Relaxed structures from a DFT study of F2 adsorbed on fluorinated wurtzite ZnO(10-10), with 11.9 F per nm²

They can include metastable forms and reference structures, such as a clean host or a free molecule. Learned potentials proposed many of the starting structures, and made any amorphous part.

A slab (F34O48Zn64), relaxed in r2SCAN+rVV10 with the first 72 atoms held:
146
Lattice="12.9027 0 0 0 10.3924 0 0 0 30" pbc="T T F"
F 0.228 5.084 5
F 6.679 5.086 5.002
F 0.231 10.291 5
F 6.679 10.28 5.001
F 3.348 4.795 5.56
F 9.8 4.792 5.567
F 3.35 9.99 5.565
F 9.803 9.985 5.575
Zn 5.143 0.086 6.165
Zn 11.598 0.092 6.163
Zn 5.142 5.278 6.165
Zn 11.596 5.282 6.166
Zn 1.609 5.006 6.352
Zn 8.059 5.004 6.354
Zn 1.609 10.204 6.354
Zn 8.057 10.197 6.355
O 4.894 1.881 6.752
O 11.345 1.885 6.753
O 4.891 7.072 6.755
O 11.343 7.074 6.755
F 1.657 1.815 6.924
F 8.106 1.809 6.923
F 1.655 7.01 6.924
F 8.105 7.008 6.924
Zn 6.365 2.623 7.646
Zn 12.816 2.628 7.646
O 0.067 4.546 7.565
O 6.515 4.541 7.564
Zn 6.362 7.818 7.645
Zn 12.815 7.821 7.645
O 0.065 9.74 7.562
O 6.511 9.736 7.564
Zn 3.394 2.386 7.68
Zn 9.843 2.387 7.68
Zn 3.392 7.582 7.68
Zn 9.842 7.583 7.68
F 2.96 4.326 7.984
F 9.396 4.321 7.989
F 2.952 9.521 7.987
F 9.393 9.515 7.994
Zn 0.012 5.168 9.414
Zn 6.463 5.165 9.413
Zn 0.011 10.362 9.412
Zn 6.462 10.361 9.413
O 0.015 1.943 9.505
O 6.466 1.941 9.506
O 0.015 7.141 9.506
O 6.466 7.138 9.506
O 3.229 1.921 9.574
O 9.68 1.92 9.573
O 3.228 7.118 9.574
O 9.68 7.115 9.574
Zn 3.212 5.186 9.766
Zn 9.664 5.185 9.766
Zn 3.213 10.382 9.767
Zn 9.664 10.382 9.767
Zn 1.595 2.583 10.441
Zn 4.875 2.57 10.447
Zn 8.046 2.583 10.441
Zn 11.327 2.569 10.447
Zn 1.595 7.781 10.441
Zn 4.876 7.765 10.447
Zn 8.047 7.78 10.441
Zn 11.326 7.766 10.447
O 1.552 4.545 10.519
O 4.884 4.542 10.481
O 8.002 4.544 10.52
O 11.336 4.541 10.481
O 1.551 9.742 10.519
O 4.884 9.737 10.481
O 8.002 9.741 10.52
O 11.336 9.738 10.481
Zn 4.949 0.021 12.308
O 1.54 1.945 12.305
O 4.898 1.992 12.343
O 7.987 1.967 12.314
O 11.326 1.952 12.339
Zn 11.374 5.187 12.337
O 1.601 7.145 12.328
O 4.922 7.147 12.311
O 8.039 7.168 12.324
O 11.369 7.152 12.346
Zn 11.334 10.369 12.345
Zn 8.001 0 12.364
Zn 1.542 5.18 12.389
Zn 4.876 5.182 12.361
Zn 7.986 5.21 12.363
Zn 1.541 10.361 12.392
Zn 9.655 2.62 13.015
Zn 3.201 2.592 13.052
Zn 3.253 7.815 13.093
Zn 9.699 7.758 13.111
O 3.283 9.764 13.071
O 3.206 4.533 13.231
O 9.686 4.561 13.198
O 9.661 9.716 13.212
O 6.46 9.759 13.343
Zn 0.013 2.514 13.438
Zn 6.455 2.611 13.435
O 12.876 4.502 13.379
O 6.452 4.578 13.362
Zn 0.064 7.774 13.445
Zn 6.465 7.781 13.406
O 12.85 9.745 13.352
F 2.993 1.753 14.838
F 9.406 1.878 14.841
F 3.615 6.951 14.843
F 9.571 6.972 14.954
Zn 3.44 10.206 14.977
Zn 9.703 10.263 15.031
Zn 3.361 4.98 15.131
Zn 9.726 5.035 15.055
Zn 6.269 0.065 15.187
Zn 6.318 5.282 15.224
Zn 12.856 5.273 15.191
O 0.131 7.117 15.242
O 6.557 7.181 15.246
F 1.811 9.21 15.193
O 0.084 1.844 15.255
O 6.459 1.98 15.277
Zn 0.042 10.264 15.275
F 1.625 4.385 15.902
F 8.104 4.446 15.941
F 8.022 9.77 15.925
O 11.288 4.281 15.978
O 4.86 4.499 16.096
O 4.816 9.687 16.069
O 11.137 10.254 16.203
Zn 1.498 2.399 16.529
Zn 7.961 2.429 16.503
Zn 4.817 7.833 16.54
Zn 7.818 7.798 16.59
Zn 11.464 1.877 16.661
Zn 5.047 2.704 16.677
Zn 1.209 7.808 16.732
Zn 11.362 8.664 17.243
F 0.493 9.643 17.194
F 9.673 2.215 17.326
F 3.24 2.262 17.293
F 11.091 4.856 17.3
F 3.004 7.45 17.273
F 9.516 7.995 17.418
F 0.028 2.396 17.806
F 6.307 7.67 17.795
F 6.575 2.494 17.851
F 12.498 7.353 17.91

A slab (F34O48Zn64), relaxed in r2SCAN+rVV10 with the first 72 atoms held:
146
Lattice="12.9027 0 0 0 10.3924 0 0 0 30" pbc="T T F"
F 0.228 5.084 5
F 6.679 5.086 5.002
F 0.231 10.291 5
F 6.679 10.28 5.001
F 3.348 4.795 5.56
F 9.8 4.792 5.567
F 3.35 9.99 5.565
F 9.803 9.985 5.575
Zn 5.143 0.086 6.165
Zn 11.598 0.092 6.163
Zn 5.142 5.278 6.165
Zn 11.596 5.282 6.166
Zn 1.609 5.006 6.352
Zn 8.059 5.004 6.354
Zn 1.609 10.204 6.354
Zn 8.057 10.197 6.355
O 4.894 1.881 6.752
O 11.345 1.885 6.753
O 4.891 7.072 6.755
O 11.343 7.074 6.755
F 1.657 1.815 6.924
F 8.106 1.809 6.923
F 1.655 7.01 6.924
F 8.105 7.008 6.924
Zn 6.365 2.623 7.646
Zn 12.816 2.628 7.646
O 0.067 4.546 7.565
O 6.515 4.541 7.564
Zn 6.362 7.818 7.645
Zn 12.815 7.821 7.645
O 0.065 9.74 7.562
O 6.511 9.736 7.564
Zn 3.394 2.386 7.68
Zn 9.843 2.387 7.68
Zn 3.392 7.582 7.68
Zn 9.842 7.583 7.68
F 2.96 4.326 7.984
F 9.396 4.321 7.989
F 2.952 9.521 7.987
F 9.393 9.515 7.994
Zn 0.012 5.168 9.414
Zn 6.463 5.165 9.413
Zn 0.011 10.362 9.412
Zn 6.462 10.361 9.413
O 0.015 1.943 9.505
O 6.466 1.941 9.506
O 0.015 7.141 9.506
O 6.466 7.138 9.506
O 3.229 1.921 9.574
O 9.68 1.92 9.573
O 3.228 7.118 9.574
O 9.68 7.115 9.574
Zn 3.212 5.186 9.766
Zn 9.664 5.185 9.766
Zn 3.213 10.382 9.767
Zn 9.664 10.382 9.767
Zn 1.595 2.583 10.441
Zn 4.875 2.57 10.447
Zn 8.046 2.583 10.441
Zn 11.327 2.569 10.447
Zn 1.595 7.781 10.441
Zn 4.876 7.765 10.447
Zn 8.047 7.78 10.441
Zn 11.326 7.766 10.447
O 1.552 4.545 10.519
O 4.884 4.542 10.481
O 8.002 4.544 10.52
O 11.336 4.541 10.481
O 1.551 9.742 10.519
O 4.884 9.737 10.481
O 8.002 9.741 10.52
O 11.336 9.738 10.481
O 4.866 1.92 12.331
O 8.104 1.926 12.276
O 1.55 1.955 12.311
O 11.354 1.955 12.324
O 11.36 7.141 12.316
O 1.602 7.173 12.332
O 8.039 7.169 12.309
Zn 4.862 10.338 12.345
Zn 11.344 10.379 12.349
Zn 1.554 5.206 12.375
Zn 4.884 5.183 12.365
Zn 7.984 5.206 12.383
Zn 11.338 5.17 12.351
O 4.889 7.165 12.373
Zn 1.543 10.384 12.373
Zn 8.042 10.367 12.372
Zn 3.207 2.578 13.084
Zn 9.707 2.639 13.085
Zn 9.701 7.777 13.084
O 3.217 4.523 13.205
O 9.651 4.579 13.225
Zn 3.237 7.792 13.203
O 9.683 9.725 13.231
O 3.201 9.757 13.24
Zn 6.514 2.497 13.261
O 6.436 4.469 13.291
O 12.9 4.544 13.334
O 12.895 9.733 13.342
O 6.452 9.787 13.343
Zn 0.012 2.571 13.42
Zn 0.018 7.758 13.397
Zn 6.47 7.808 13.368
F 2.867 1.82 14.905
F 9.782 1.82 14.88
F 2.864 6.814 14.947
F 9.852 7.06 14.923
Zn 6.333 0.13 15.147
O 6.75 2.009 15.116
Zn 3.256 4.843 15.123
Zn 9.716 5.062 15.122
O 7.111 7.144 15.106
Zn 9.838 10.225 15.103
Zn 3.332 10.273 15.121
Zn 12.768 0.007 15.2
Zn 6.226 4.461 15.246
Zn 12.687 5.206 15.192
O 12.895 7.125 15.235
F 4.759 8.794 15.203
O 12.858 1.929 15.255
O 5.952 6.368 15.612
F 1.666 9.594 15.901
F 8.061 9.796 15.942
F 1.508 4.41 15.963
F 8.09 4.367 15.998
O 11.201 4.461 16.045
O 4.603 4.098 16.126
O 11.287 9.675 16.092
F 4.748 0.54 16.363
Zn 1.456 7.589 16.473
Zn 1.304 2.438 16.584
Zn 7.938 2.358 16.578
Zn 11.321 2.632 16.558
Zn 11.456 7.842 16.576
Zn 4.88 7.507 16.725
Zn 8.035 7.857 16.669
Zn 4.694 2.447 17.006
F 9.609 2.104 17.38
F 3.143 7.539 17.424
F 9.693 7.503 17.435
F 2.866 2.136 17.591
F 6.422 8.196 17.664
F 6.44 2.385 17.831
F 0.059 7.627 17.803
F 12.751 2.457 17.853

A slab (F32O48Zn64), relaxed in r2SCAN+rVV10 with the first 72 atoms held:
144
Lattice="12.9027 0 0 0 10.3924 0 0 0 30" pbc="T T F"
F 0.228 5.084 5
F 6.679 5.086 5.002
F 0.231 10.291 5
F 6.679 10.28 5.001
F 3.348 4.795 5.56
F 9.8 4.792 5.567
F 3.35 9.99 5.565
F 9.803 9.985 5.575
Zn 5.143 0.086 6.165
Zn 11.598 0.092 6.163
Zn 5.142 5.278 6.165
Zn 11.596 5.282 6.166
Zn 1.609 5.006 6.352
Zn 8.059 5.004 6.354
Zn 1.609 10.204 6.354
Zn 8.057 10.197 6.355
O 4.894 1.881 6.752
O 11.345 1.885 6.753
O 4.891 7.072 6.755
O 11.343 7.074 6.755
F 1.657 1.815 6.924
F 8.106 1.809 6.923
F 1.655 7.01 6.924
F 8.105 7.008 6.924
Zn 6.365 2.623 7.646
Zn 12.816 2.628 7.646
O 0.067 4.546 7.565
O 6.515 4.541 7.564
Zn 6.362 7.818 7.645
Zn 12.815 7.821 7.645
O 0.065 9.74 7.562
O 6.511 9.736 7.564
Zn 3.394 2.386 7.68
Zn 9.843 2.387 7.68
Zn 3.392 7.582 7.68
Zn 9.842 7.583 7.68
F 2.96 4.326 7.984
F 9.396 4.321 7.989
F 2.952 9.521 7.987
F 9.393 9.515 7.994
Zn 0.012 5.168 9.414
Zn 6.463 5.165 9.413
Zn 0.011 10.362 9.412
Zn 6.462 10.361 9.413
O 0.015 1.943 9.505
O 6.466 1.941 9.506
O 0.015 7.141 9.506
O 6.466 7.138 9.506
O 3.229 1.921 9.574
O 9.68 1.92 9.573
O 3.228 7.118 9.574
O 9.68 7.115 9.574
Zn 3.212 5.186 9.766
Zn 9.664 5.185 9.766
Zn 3.213 10.382 9.767
Zn 9.664 10.382 9.767
Zn 1.595 2.583 10.441
Zn 4.875 2.57 10.447
Zn 8.046 2.583 10.441
Zn 11.327 2.569 10.447
Zn 1.595 7.781 10.441
Zn 4.876 7.765 10.447
Zn 8.047 7.78 10.441
Zn 11.326 7.766 10.447
O 1.552 4.545 10.519
O 4.884 4.542 10.481
O 8.002 4.544 10.52
O 11.336 4.541 10.481
O 1.551 9.742 10.519
O 4.884 9.737 10.481
O 8.002 9.741 10.52
O 11.336 9.738 10.481
Zn 4.873 0.001 12.329
O 11.339 1.947 12.343
O 1.559 1.951 12.31
O 4.883 1.968 12.339
O 8.006 1.969 12.307
Zn 11.369 5.18 12.348
O 1.558 7.15 12.309
O 4.842 7.12 12.3
O 11.343 7.146 12.321
O 8.017 7.155 12.344
Zn 8.032 0.006 12.38
Zn 4.913 5.149 12.361
Zn 1.579 5.188 12.382
Zn 8.014 5.18 12.386
Zn 1.589 10.375 12.391
Zn 11.345 10.357 12.351
Zn 9.671 2.623 13.039
Zn 3.208 2.61 13.064
Zn 3.203 7.783 13.093
Zn 9.685 7.752 13.138
O 3.244 4.543 13.235
O 9.692 4.56 13.224
O 3.254 9.722 13.244
O 9.674 9.705 13.209
O 0.015 4.545 13.343
Zn 6.419 7.823 13.254
O 0.01 9.73 13.316
O 6.444 9.781 13.317
Zn 6.465 2.548 13.422
Zn 0.018 2.575 13.413
O 6.467 4.533 13.369
Zn 0.006 7.758 13.4
F 3.03 1.721 14.836
F 9.386 1.731 14.795
F 2.951 6.929 14.89
F 9.983 6.972 14.943
Zn 3.46 5.011 15.125
Zn 9.91 4.964 15.123
O 5.908 7.373 15.11
Zn 3.585 10.198 15.146
Zn 9.814 10.188 15.093
Zn 12.822 0.029 15.165
Zn 12.86 5.212 15.217
O 0.097 7.139 15.245
Zn 6.105 10.369 15.177
O 0.093 1.942 15.252
O 6.469 1.867 15.256
Zn 6.468 5.043 15.285
O 7.256 6.821 15.498
F 1.746 9.715 15.813
F 8.233 4.202 15.867
F 1.719 4.378 15.879
F 8.014 9.748 15.883
O 11.319 9.69 16.016
O 4.91 4.432 16.098
O 11.386 4.45 16.102
Zn 8.085 2.24 16.448
Zn 1.645 2.376 16.45
Zn 1.568 7.734 16.444
Zn 11.535 7.867 16.541
Zn 4.921 8.549 16.486
Zn 5.146 2.636 16.663
Zn 11.623 2.647 16.664
Zn 8.05 7.931 16.88
F 9.848 2.044 17.23
F 3.373 2.096 17.275
F 3.312 7.829 17.263
F 9.782 7.617 17.473
F 6.399 8.387 17.729
F 6.705 2.384 17.805
F 0.273 2.455 17.816
F 0.162 7.778 17.767
